Relaxed structures from a DFT study of interstitial H in amorphous In-Zn oxide (In:Zn = 2:1)

They can include metastable forms and reference structures, such as a clean host or a free molecule. Learned potentials proposed many of the starting structures, and made any amorphous part.

A periodic cell (HIn48O96Zn24, charge +1), relaxed in HSE06:
169
Lattice="13.0018 0 0 0 13.0018 0 0 0 13.0018" pbc="T T T"
O 4.379 11.299 0.014
O 3.964 4.027 0.11
O 6.792 5.285 0.066
O 6.795 12.923 0.078
In 8.793 4.825 0.214
O 4.656 7.416 0.319
Zn 2.669 2.72 0.629
Zn 12.6 4.003 0.614
O 7.701 2.898 0.949
O 2.205 6.2 1.008
In 5.65 3.38 1.203
Zn 0.305 6.773 1.229
O 9.91 12.124 1.34
O 4.296 1.647 1.368
Zn 6.026 6.471 1.354
In 2.921 8.244 1.392
O 11.958 10.403 1.525
H 11.097 10.891 1.512
O 0.127 0.702 1.827
In 10.887 0.943 1.812
In 7.852 12.417 1.829
O 11.481 2.926 1.876
O 4.736 9.509 1.947
O 12.772 5.219 2.127
Zn 4.597 11.43 2.099
O 9.4 4.986 2.193
O 4.995 5.01 2.527
O 0.967 8.203 2.468
O 2.209 3.138 2.609
O 7.089 7.482 2.608
In 2.895 5.21 2.695
O 3.017 12.317 2.662
O 8.84 1.071 2.769
Zn 0.347 2.434 2.807
O 10.357 8.32 2.856
In 8.42 3.152 3.013
O 6.074 12.328 3.02
O 3.526 7.304 3.173
In 12.262 9.172 3.167
In 3.176 1.325 3.25
O 6.376 2.876 3.322
In 11.232 4.526 3.32
In 8.91 6.704 3.493
Zn 9.086 9.531 3.451
Zn 12.98 12.633 3.462
In 5.355 8.265 3.56
O 8.407 11.229 3.598
O 11.324 0.53 3.979
Zn 6.035 1.117 4.022
O 0.319 10.851 4.038
In 5.888 4.663 4.408
O 7.903 4.987 4.419
In 1.902 7.853 4.449
O 1.469 0.658 4.469
O 9.907 3.177 4.485
O 12.713 3.332 4.468
O 3.012 9.634 4.54
In 2.428 11.591 4.482
In 9.379 12.881 4.494
O 2.322 5.632 4.74
O 10.534 5.931 4.778
O 4.361 1.498 4.909
O 8.612 8.3 4.963
O 12.87 8.319 5.042
In 6.597 11.37 5.024
O 5.56 6.758 5.114
O 7.36 0.392 5.279
O 5.862 9.371 5.295
In 11.38 2.149 5.655
In 0.942 4.448 5.672
O 4.525 11.757 5.707
Zn 11.517 7.146 5.933
In 9.254 4.551 6.045
O 11.009 10.864 5.979
In 0.015 10.275 6.09
In 7.063 7.739 6.245
O 9.856 0.844 6.273
O 5.112 4.377 6.29
Zn 9.566 9.48 6.312
In 3.987 6.146 6.423
In 4.011 9.789 6.36
O 8.179 10.905 6.374
O 2.802 7.885 6.489
O 1.6 11.631 6.469
Zn 4.484 0.53 6.591
In 1.434 0.766 6.576
O 1.727 2.881 6.643
O 12.996 5.957 6.782
O 11.018 3.8 6.995
O 8.055 6.011 7.102
O 12.42 0.918 7.213
In 7.93 1.089 7.186
O 8.058 3.2 7.443
O 10.483 8.057 7.359
In 10.869 12.366 7.416
O 0.292 9.129 7.762
O 6.005 0.428 7.902
In 6.406 4.718 7.94
In 1.24 7.308 7.868
O 3.016 0.979 8.001
O 2.664 5.423 7.986
O 7.676 8.661 8.034
O 5.279 6.787 8.171
Zn 7.966 10.924 8.236
In 2.817 3.274 8.342
O 4.647 10.113 8.296
In 12.084 4.923 8.435
O 9.005 12.613 8.395
O 4.946 3.437 8.898
In 8.821 6.947 8.904
O 11.567 11.131 8.924
Zn 12.511 1.844 9.032
In 11.617 8.898 8.991
Zn 5.367 11.815 9.025
O 0.43 3.561 9.2
O 10.281 5.314 9.422
In 6.141 8.795 9.443
In 9.03 3.584 9.51
O 12.732 6.764 9.537
O 2.439 8.014 9.479
In 5.771 1.697 9.605
In 3.706 6.363 9.59
O 10.678 2.116 9.718
O 7.567 5.091 9.651
Zn 3.28 9.748 9.7
O 6.918 10.873 9.833
Zn 9.454 0.621 9.919
O 7.801 1.865 9.922
In 2.622 0.585 10.112
In 0.212 11.447 10.084
O 0.491 0.552 10.172
O 10.166 8.006 10.2
O 2.323 11.33 10.21
O 4.692 0.061 10.397
O 2.789 2.741 10.389
O 7.456 7.651 10.64
O 12.965 9.388 10.622
O 4.683 9.017 10.873
Zn 1.112 3.972 11.039
O 4.841 5.507 10.988
O 2.108 5.766 11.121
In 1.131 7.636 11.13
Zn 4.383 3.614 11.194
Zn 6.697 5.931 11.216
In 11.194 6.298 11.21
Zn 11.051 2.671 11.625
Zn 7.462 11.528 11.635
O 8.847 12.923 11.557
O 5.701 2.188 11.791
O 9.205 3.376 11.759
O 12.02 4.423 11.799
In 8.925 8.585 11.9
O 10.333 10.159 12.077
In 7.796 1.745 12.168
O 2.549 0.328 12.317
O 0.276 11.586 12.269
In 2.389 11.148 12.373
O 9.571 6.632 12.503
Zn 10.32 12.075 12.451
O 11.324 0.96 12.585
Zn 3.556 5.878 12.569
O 12.539 7.481 12.571
In 12.266 9.637 12.61
In 4.739 0.402 12.661
In 0.42 0.711 12.687
O 1.985 9.12 12.716
O 7.401 9.865 12.682
O 0.962 2.799 12.754
In 5.397 9.339 12.812

A periodic cell (HIn48O96Zn24, charge +1), relaxed in r2SCAN:
169
Lattice="13.0018 0 0 0 13.0018 0 0 0 13.0018" pbc="T T T"
O 4.444 11.319 0.012
O 3.907 4.04 0.116
O 6.758 5.247 0.093
O 6.819 12.995 0.076
In 8.81 4.813 0.254
O 4.61 7.439 0.283
Zn 2.651 2.73 0.7
Zn 12.591 3.891 0.683
O 7.742 2.937 0.959
O 2.209 6.22 1
In 5.674 3.46 1.143
Zn 0.302 6.686 1.239
Zn 5.979 6.497 1.32
O 9.786 12.135 1.339
O 4.365 1.687 1.373
In 2.93 8.267 1.404
O 11.021 3.104 1.61
Zn 10.071 10.213 1.65
O 12.114 10.541 1.698
O 0.074 0.741 1.82
In 10.784 1.08 1.792
O 4.755 9.518 1.925
In 7.757 12.356 1.874
Zn 4.571 11.409 2.075
O 12.889 5.11 2.178
O 9.388 5.19 2.209
O 4.962 5.071 2.484
O 0.96 8.122 2.505
O 7.017 7.467 2.584
O 3.039 12.376 2.626
O 2.282 3.094 2.694
In 2.856 5.213 2.702
O 10.299 8.593 2.676
O 8.719 1.124 2.761
Zn 12.579 12.158 2.871
In 8.419 3.271 2.997
O 5.992 12.419 3.06
In 3.387 1.339 3.247
Zn 0.583 2.007 3.226
O 3.541 7.333 3.199
In 12.266 9.095 3.217
O 6.327 2.971 3.309
In 11.217 4.526 3.258
In 8.949 6.977 3.397
In 5.373 8.322 3.576
O 8.459 11.232 3.708
O 11.322 0.461 3.827
Zn 6.23 1.222 3.972
O 0.29 10.862 4.076
In 5.929 4.865 4.345
O 12.696 3.259 4.444
O 7.942 5.039 4.362
In 2.259 11.666 4.405
O 1.659 0.808 4.486
O 9.918 3.186 4.474
In 1.915 7.89 4.47
O 2.971 9.727 4.503
In 9.364 12.98 4.45
O 10.586 6.002 4.681
O 2.326 5.654 4.758
O 8.682 8.23 5.048
In 6.555 11.448 5.02
O 4.492 1.676 5.104
O 12.848 8.329 5.114
O 5.574 6.842 5.182
O 7.34 0.474 5.324
O 5.826 9.445 5.316
Zn 9.314 9.991 5.254
H 4.552 2.612 5.402
In 0.901 4.467 5.635
In 11.355 2.202 5.725
O 4.462 11.888 5.657
O 10.94 10.92 5.898
In 9.259 4.651 5.979
Zn 11.457 7.151 5.958
In 12.949 10.309 6.117
O 5.075 4.341 6.189
O 9.849 0.872 6.279
In 7.109 7.879 6.303
In 3.958 9.902 6.335
In 3.969 6.165 6.415
O 8.017 10.908 6.422
O 2.8 7.95 6.493
O 1.559 11.676 6.469
In 1.412 0.799 6.595
O 1.745 2.913 6.612
Zn 4.454 0.448 6.769
O 0.019 5.976 6.781
O 11.001 3.891 6.988
O 8.001 6.021 7.055
O 12.396 0.944 7.24
In 7.921 1.116 7.245
In 10.813 12.351 7.415
O 8.051 3.249 7.486
O 10.612 7.679 7.584
In 1.216 7.374 7.846
O 0.269 9.218 7.83
In 6.395 4.777 7.929
O 6.008 0.434 7.971
O 2.997 1.013 8.03
O 2.638 5.466 7.98
O 5.256 6.789 8.194
O 7.671 8.621 8.22
O 4.654 10.174 8.282
Zn 8.007 10.793 8.28
In 2.73 3.335 8.383
In 12.087 4.998 8.444
O 8.959 12.582 8.41
In 8.989 6.918 8.767
O 4.927 3.491 8.866
In 11.571 8.875 9.047
O 11.487 11.135 8.962
Zn 12.497 1.878 9.062
Zn 5.432 11.814 9.107
O 0.45 3.59 9.187
In 8.998 3.627 9.529
O 10.319 5.292 9.513
O 2.411 8.054 9.481
In 6.081 8.779 9.547
In 5.752 1.758 9.633
In 3.675 6.374 9.604
O 12.711 6.808 9.603
Zn 3.228 9.806 9.614
O 10.673 2.13 9.732
O 7.6 5.285 9.666
Zn 9.476 0.618 9.906
O 7.805 1.866 9.929
O 6.949 10.85 9.918
In 2.611 0.607 10.131
In 0.167 11.455 10.099
O 0.462 0.584 10.206
O 2.287 11.372 10.183
O 10.023 8.078 10.285
O 4.697 0.088 10.423
O 2.77 2.763 10.419
O 12.884 9.416 10.704
O 4.558 9.172 10.9
O 4.836 5.512 10.998
Zn 1.059 4.005 11.08
O 2.09 5.773 11.115
In 1.097 7.649 11.132
Zn 4.347 3.635 11.216
O 7.038 7.906 11.249
Zn 6.687 5.978 11.27
In 11.18 6.315 11.28
O 8.912 12.894 11.549
Zn 11.042 2.701 11.651
O 9.197 3.401 11.737
Zn 7.473 11.571 11.682
O 5.713 2.258 11.813
O 12.061 4.422 11.826
In 8.882 8.599 12.029
In 7.83 1.752 12.183
O 2.573 0.354 12.334
In 2.469 11.165 12.341
O 0.307 11.634 12.288
O 9.545 6.633 12.544
Zn 10.39 12.09 12.468
O 11.3 0.946 12.598
Zn 3.533 5.892 12.563
O 12.548 7.463 12.632
O 10.384 10.065 12.568
In 4.76 0.431 12.663
In 0.425 0.737 12.679
O 0.97 2.802 12.781
O 1.851 9.193 12.8
In 5.546 9.28 12.765
In 12.501 9.671 12.815
O 7.507 10.073 12.956

A periodic cell (HIn48O96Zn24, charge +1), relaxed in HSE06:
169
Lattice="13.0018 0 0 0 13.0018 0 0 0 13.0018" pbc="T T T"
O 4.384 11.335 0.033
O 3.92 4.033 0.13
O 6.776 5.284 0.064
O 6.798 12.948 0.074
In 8.8 4.81 0.246
O 4.606 7.472 0.301
Zn 2.632 2.758 0.722
Zn 12.579 3.889 0.705
O 7.692 2.933 0.954
O 2.226 6.211 1.047
In 5.657 3.46 1.17
Zn 5.992 6.511 1.303
Zn 0.313 6.69 1.257
O 9.745 12.139 1.338
O 4.353 1.679 1.391
In 2.909 8.257 1.439
Zn 10.069 10.214 1.65
O 11.036 3.091 1.66
O 12.116 10.508 1.67
O 0.097 0.739 1.817
In 10.795 1.076 1.786
In 7.749 12.471 1.903
O 4.729 9.551 1.959
Zn 4.547 11.446 2.124
O 12.843 5.127 2.183
O 9.365 5.167 2.208
O 4.965 5.086 2.493
O 0.975 8.116 2.532
O 7.023 7.47 2.584
O 2.268 3.109 2.71
In 2.872 5.221 2.74
O 10.314 8.594 2.681
O 3.01 12.382 2.686
O 8.74 1.171 2.758
Zn 12.574 12.13 2.834
In 8.425 3.295 3.001
O 5.979 12.468 3.062
O 3.553 7.366 3.232
In 12.277 9.087 3.209
In 3.339 1.348 3.251
Zn 0.536 1.996 3.267
O 6.35 3.012 3.318
In 11.207 4.529 3.281
In 8.966 6.987 3.384
In 5.396 8.322 3.572
O 8.438 11.279 3.672
O 11.305 0.397 3.756
Zn 6.199 1.272 4.003
O 0.276 10.845 4.064
In 5.943 4.894 4.341
O 7.943 5.091 4.383
In 2.212 11.679 4.448
In 9.371 12.995 4.434
O 1.643 0.83 4.514
O 9.902 3.22 4.503
O 12.674 3.265 4.505
In 1.919 7.892 4.502
O 2.914 9.75 4.586
O 10.58 6.011 4.683
O 2.32 5.656 4.759
O 8.697 8.248 5.018
In 6.553 11.483 4.995
O 4.467 1.697 5.087
O 12.842 8.32 5.103
O 5.587 6.857 5.192
Zn 9.296 10.023 5.234
O 7.349 0.51 5.297
O 5.849 9.465 5.278
H 4.527 2.627 5.392
In 0.918 4.472 5.653
O 4.478 11.887 5.679
In 11.308 2.287 5.813
O 10.95 10.902 5.916
In 9.237 4.705 5.997
Zn 11.454 7.152 5.986
In 12.941 10.287 6.11
O 9.873 0.861 6.249
O 5.085 4.357 6.167
In 7.154 7.839 6.267
In 4.012 9.89 6.329
O 8.047 11.032 6.361
In 4.006 6.173 6.452
O 2.826 7.924 6.503
O 1.465 11.725 6.471
In 1.378 0.831 6.611
O 1.751 2.932 6.641
Zn 4.442 0.46 6.773
O 0.034 5.961 6.8
O 10.928 3.944 7.052
O 7.999 6.028 7.128
In 7.934 1.087 7.214
O 12.374 1 7.255
In 10.85 12.357 7.395
O 8.048 3.197 7.457
O 10.602 7.604 7.64
O 0.285 9.162 7.791
In 6.396 4.71 7.911
In 1.254 7.344 7.863
O 6.016 0.44 7.958
O 2.971 0.999 8.027
O 2.666 5.472 8.008
O 7.7 8.707 8.088
O 5.267 6.762 8.204
Zn 8.043 10.803 8.214
O 4.654 10.164 8.28
In 2.728 3.344 8.4
O 9.008 12.594 8.387
In 12.04 5.055 8.469
O 4.904 3.443 8.839
In 8.909 6.957 8.9
O 11.557 11.124 8.91
In 11.616 8.845 9.02
Zn 12.499 1.899 9.093
Zn 5.446 11.82 9.085
O 0.402 3.632 9.199
In 9.02 3.582 9.51
O 2.432 8.051 9.504
In 6.158 8.791 9.476
In 5.763 1.749 9.624
O 7.54 5.049 9.644
O 10.279 5.308 9.571
In 3.702 6.391 9.62
O 12.753 6.802 9.608
Zn 3.289 9.785 9.666
O 10.663 2.116 9.754
Zn 9.451 0.603 9.918
O 6.97 10.858 9.854
O 7.798 1.839 9.953
In 2.616 0.602 10.129
In 0.192 11.451 10.087
O 0.48 0.571 10.194
O 2.307 11.346 10.219
O 10.168 8.078 10.323
O 4.692 0.089 10.411
O 2.752 2.759 10.414
O 7.454 7.619 10.658
O 12.914 9.423 10.7
O 4.683 9.08 10.876
O 4.821 5.502 11.013
Zn 1.039 4.033 11.081
O 2.098 5.795 11.146
In 1.107 7.657 11.137
Zn 4.328 3.623 11.224
Zn 6.698 5.883 11.195
In 11.2 6.314 11.303
O 8.89 12.877 11.561
Zn 11.023 2.709 11.665
Zn 7.48 11.526 11.652
O 5.693 2.231 11.802
O 9.181 3.375 11.767
O 12.053 4.429 11.852
In 8.898 8.534 11.954
In 7.801 1.747 12.178
O 2.561 0.355 12.333
O 0.271 11.643 12.279
In 2.403 11.191 12.371
Zn 10.37 12.094 12.485
O 11.302 0.948 12.615
Zn 3.536 5.892 12.587
O 9.569 6.625 12.572
O 12.572 7.477 12.637
O 10.335 10.056 12.575
In 4.745 0.44 12.66
In 0.419 0.75 12.684
O 7.409 9.865 12.713
O 0.959 2.804 12.786
O 1.894 9.202 12.817
In 5.389 9.377 12.826
In 12.448 9.667 12.776

A periodic cell (HIn48O96Zn24, charge +1), relaxed in r2SCAN:
169
Lattice="13.0018 0 0 0 13.0018 0 0 0 13.0018" pbc="T T T"
O 4.405 11.335 0.011
O 3.929 4.048 0.102
O 6.777 5.287 0.108
O 6.804 12.957 0.063
In 8.816 4.787 0.252
O 4.607 7.44 0.331
Zn 2.664 2.731 0.69
Zn 12.559 3.891 0.703
O 7.741 2.905 0.951
O 2.186 6.202 1.018
In 5.675 3.45 1.164
Zn 0.277 6.686 1.242
O 9.729 12.14 1.337
O 4.363 1.694 1.361
Zn 5.978 6.494 1.378
In 2.87 8.253 1.422
O 11.004 3.088 1.647
Zn 9.972 10.225 1.731
O 12.037 10.525 1.735
O 0.032 0.743 1.833
In 10.762 1.053 1.844
In 7.707 12.485 1.934
O 4.679 9.552 1.952
Zn 4.547 11.46 2.108
O 9.353 5.15 2.221
O 12.838 5.129 2.189
O 4.965 5.05 2.521
O 0.909 8.123 2.516
O 7.007 7.542 2.607
O 2.948 12.386 2.551
O 2.266 3.095 2.671
In 2.851 5.196 2.724
O 10.24 8.54 2.678
O 8.78 1.095 2.859
Zn 12.583 12.142 2.879
In 8.44 3.211 3.008
O 5.925 12.459 3.071
Zn 0.601 2.019 3.21
O 3.498 7.321 3.199
In 12.201 9.077 3.243
In 3.405 1.338 3.273
O 6.388 2.955 3.315
In 11.196 4.539 3.284
In 8.906 6.914 3.38
In 5.304 8.338 3.59
O 8.326 11.155 3.563
O 11.3 0.36 3.864
Zn 6.14 1.244 4.132
O 0.292 10.835 4.077
O 12.684 3.26 4.433
In 5.89 4.735 4.409
O 7.903 5.112 4.424
H 8.322 9.167 4.432
In 2.253 11.67 4.357
O 1.596 0.788 4.479
O 9.917 3.242 4.496
In 1.892 7.906 4.475
O 2.993 9.729 4.487
In 9.399 12.698 4.527
O 10.533 6.07 4.713
O 2.293 5.663 4.783
O 4.458 1.658 4.999
O 8.555 8.405 5.002
In 6.587 11.403 5
O 5.513 6.808 5.122
O 12.847 8.346 5.131
O 7.384 0.401 5.319
O 5.818 9.418 5.356
In 0.862 4.472 5.646
In 11.346 2.172 5.686
O 4.55 11.863 5.71
In 9.245 4.665 6.016
Zn 11.492 7.165 5.988
O 11.012 10.926 6.031
In 0.017 10.332 6.134
O 9.876 0.837 6.252
O 5.1 4.433 6.31
In 3.933 6.189 6.418
In 6.93 7.79 6.355
Zn 9.594 9.559 6.372
In 3.909 9.961 6.362
O 8.204 10.952 6.374
O 2.772 7.978 6.498
O 1.657 11.66 6.455
Zn 4.5 0.598 6.617
In 1.469 0.815 6.582
O 1.684 2.948 6.669
O 12.978 6.006 6.802
O 11.02 3.882 6.974
O 8.043 6.1 7.12
O 12.443 0.96 7.247
In 7.948 1.132 7.202
O 8.072 3.262 7.44
O 10.463 8.1 7.392
In 10.887 12.422 7.482
O 6.007 0.482 7.926
In 6.399 4.756 7.947
In 1.226 7.375 7.883
O 0.292 9.232 7.85
O 3.02 1.046 8.035
O 2.658 5.52 8.032
O 7.69 8.752 8.074
O 5.3 6.911 8.156
Zn 7.947 10.962 8.24
O 4.612 10.191 8.318
In 2.767 3.357 8.383
O 8.992 12.645 8.411
In 12.082 4.965 8.461
O 4.919 3.509 8.935
In 8.807 7.002 8.945
O 11.491 11.185 9.045
Zn 5.365 11.878 9.022
Zn 12.537 1.892 9.062
In 11.6 8.942 9.052
O 0.449 3.613 9.227
O 10.276 5.37 9.447
In 9.032 3.616 9.507
O 2.405 8.101 9.511
In 6.117 8.85 9.468
In 5.773 1.758 9.62
In 3.724 6.479 9.625
O 12.702 6.836 9.558
O 10.7 2.147 9.726
O 7.555 5.127 9.67
Zn 3.262 9.828 9.727
Zn 9.496 0.639 9.933
O 7.825 1.866 9.912
O 6.899 10.917 9.856
In 2.613 0.638 10.141
O 0.466 0.603 10.241
In 0.181 11.479 10.164
O 10.136 8.086 10.268
O 2.297 11.385 10.271
O 4.69 0.108 10.415
O 2.757 2.795 10.434
O 7.419 7.675 10.678
O 12.887 9.439 10.746
O 4.632 9.018 10.896
O 4.841 5.561 11.009
Zn 1.088 4.026 11.102
O 2.092 5.815 11.129
Zn 4.368 3.662 11.191
In 1.091 7.675 11.151
Zn 6.705 5.935 11.259
In 11.192 6.316 11.259
O 8.889 12.869 11.536
Zn 11.044 2.7 11.663
O 9.202 3.395 11.728
Zn 7.444 11.552 11.659
O 5.728 2.262 11.799
O 12.045 4.434 11.829
In 8.896 8.562 11.97
In 7.827 1.739 12.164
O 2.552 0.401 12.358
In 2.393 11.233 12.449
O 0.255 11.656 12.353
O 9.541 6.61 12.518
Zn 10.354 12.087 12.494
O 11.268 0.954 12.607
Zn 3.528 5.898 12.581
O 12.533 7.47 12.634
O 10.32 10.051 12.603
In 4.755 0.454 12.654
In 0.392 0.779 12.698
O 7.398 9.894 12.717
O 0.956 2.834 12.803
O 1.849 9.217 12.824
In 5.386 9.354 12.838
In 12.431 9.672 12.845

A periodic cell (HIn48O96Zn24, charge +1), relaxed in HSE06:
169
Lattice="13.0018 0 0 0 13.0018 0 0 0 13.0018" pbc="T T T"
O 4.385 11.341 0.029
O 3.936 4.043 0.126
O 6.776 5.302 0.088
O 6.788 12.961 0.071
In 8.792 4.811 0.244
O 4.607 7.455 0.329
Zn 2.643 2.757 0.72
Zn 12.542 3.885 0.707
O 7.695 2.919 0.945
O 2.207 6.196 1.054
In 5.655 3.439 1.203
Zn 0.299 6.69 1.248
O 9.712 12.111 1.331
O 4.346 1.69 1.379
Zn 5.981 6.493 1.36
In 2.882 8.25 1.427
O 11.016 3.061 1.685
Zn 9.999 10.196 1.697
O 12.055 10.479 1.702
O 0.058 0.732 1.822
In 10.773 1.033 1.817
In 7.706 12.478 1.93
O 4.685 9.55 1.96
Zn 4.535 11.459 2.139
O 9.342 5.128 2.212
O 12.79 5.142 2.173
O 4.973 5.049 2.542
O 0.936 8.122 2.526
O 7.026 7.528 2.593
O 2.954 12.388 2.62
O 2.256 3.109 2.694
In 2.874 5.204 2.749
O 10.264 8.527 2.683
O 8.783 1.104 2.808
Zn 12.57 12.105 2.829
In 8.458 3.201 2.982
O 5.943 12.453 3.068
Zn 0.565 2.009 3.236
O 3.518 7.348 3.215
In 12.223 9.06 3.232
In 3.373 1.345 3.29
O 6.424 2.975 3.342
In 11.189 4.532 3.29
In 8.926 6.912 3.369
In 5.343 8.322 3.571
O 8.329 11.186 3.585
O 11.285 0.303 3.778
Zn 6.135 1.241 4.12
O 0.266 10.819 4.068
In 5.925 4.758 4.412
O 7.916 5.17 4.429
H 8.331 9.169 4.431
In 2.188 11.681 4.38
O 1.581 0.81 4.5
O 9.896 3.255 4.508
O 12.667 3.272 4.479
In 1.914 7.916 4.485
In 9.403 12.748 4.478
O 2.947 9.764 4.552
O 10.542 6.067 4.702
O 2.297 5.665 4.774
O 4.456 1.632 4.986
O 8.57 8.406 4.989
In 6.623 11.411 5.009
O 5.529 6.82 5.134
O 12.865 8.337 5.117
O 7.408 0.418 5.305
O 5.846 9.413 5.311
In 0.89 4.479 5.652
In 11.318 2.254 5.765
O 4.629 11.843 5.769
In 9.228 4.695 6.009
Zn 11.511 7.158 5.983
In 0.013 10.312 6.13
O 11.031 10.921 6.056
O 9.9 0.839 6.213
O 5.128 4.446 6.295
In 6.964 7.786 6.334
In 3.978 9.941 6.34
In 3.964 6.19 6.437
Zn 9.605 9.566 6.366
O 8.197 10.932 6.399
O 1.577 11.709 6.447
O 2.794 7.953 6.497
Zn 4.511 0.594 6.62
In 1.437 0.838 6.593
O 1.677 2.959 6.691
O 12.991 5.99 6.814
O 10.972 3.937 7.006
O 8.044 6.098 7.13
In 7.961 1.148 7.17
O 12.419 1.002 7.262
O 8.075 3.255 7.449
O 10.476 8.103 7.385
In 10.901 12.432 7.463
O 0.293 9.199 7.83
O 6.035 0.491 7.929
In 1.242 7.366 7.872
O 3.005 1.041 8.024
In 6.398 4.748 7.951
O 2.663 5.496 8.023
O 7.663 8.715 8.071
O 5.278 6.855 8.176
Zn 7.956 11.008 8.25
O 4.618 10.168 8.308
In 2.791 3.341 8.376
O 9.018 12.693 8.385
In 12.071 4.986 8.479
O 4.928 3.481 8.911
In 8.799 6.999 8.949
In 11.608 8.936 9.039
O 11.52 11.187 9.018
Zn 5.356 11.873 9.01
Zn 12.523 1.899 9.096
O 0.411 3.627 9.242
In 9.025 3.626 9.524
O 10.268 5.377 9.47
O 2.411 8.069 9.511
In 6.128 8.865 9.477
In 5.773 1.745 9.617
In 3.708 6.438 9.618
O 12.699 6.836 9.563
O 10.678 2.163 9.743
O 7.551 5.122 9.66
Zn 3.263 9.803 9.706
O 6.906 10.928 9.843
Zn 9.458 0.663 9.938
O 7.807 1.895 9.951
In 2.612 0.634 10.132
O 0.477 0.592 10.232
In 0.187 11.478 10.154
O 10.136 8.089 10.252
O 2.293 11.367 10.251
O 4.677 0.105 10.399
O 2.754 2.789 10.412
O 7.423 7.672 10.662
O 12.895 9.436 10.728
O 4.657 9.062 10.898
O 4.819 5.54 11.006
Zn 1.071 4.028 11.101
O 2.085 5.819 11.147
In 1.085 7.668 11.138
Zn 4.353 3.642 11.213
Zn 6.68 5.938 11.237
In 11.189 6.32 11.268
O 8.871 12.886 11.544
Zn 11.021 2.704 11.676
Zn 7.432 11.557 11.664
O 5.696 2.232 11.79
O 9.183 3.4 11.755
O 12.025 4.441 11.845
In 8.893 8.558 11.948
In 7.792 1.752 12.174
O 2.551 0.378 12.339
O 0.267 11.646 12.334
In 2.398 11.213 12.412
O 9.544 6.623 12.516
Zn 10.33 12.085 12.49
O 11.282 0.945 12.613
Zn 3.527 5.894 12.591
O 12.547 7.474 12.626
O 10.321 10.037 12.58
In 4.737 0.452 12.665
In 0.404 0.766 12.701
O 7.386 9.875 12.688
O 0.948 2.823 12.801
O 1.872 9.209 12.821
In 5.375 9.372 12.845
In 12.433 9.665 12.811
